Relaxed structures from a DFT study of the gas-phase oxidative addition RhH(CO)3 + H2O → RhH2(OH)(CO)3

They can include metastable forms and fragments. Learned potentials proposed many of the starting structures.

A free molecule (3 C, 3 H, 4 O and 1 Rh atoms, singlet), relaxed in ωB97X-D3(BJ):
11
pbc="F F F"
Rh -0.178 -0.04 -0.165
C 1.673 -0.929 -0.025
O 2.611 -1.543 0.099
C -0.033 0.825 -1.852
O -0.006 1.312 -2.877
C 0.077 1.555 1.111
O 0.093 2.373 1.889
H -0.697 -1.275 -0.958
H -1.699 0.284 -0.247
O -0.508 -1.036 1.555
H -1.332 -1.526 1.469
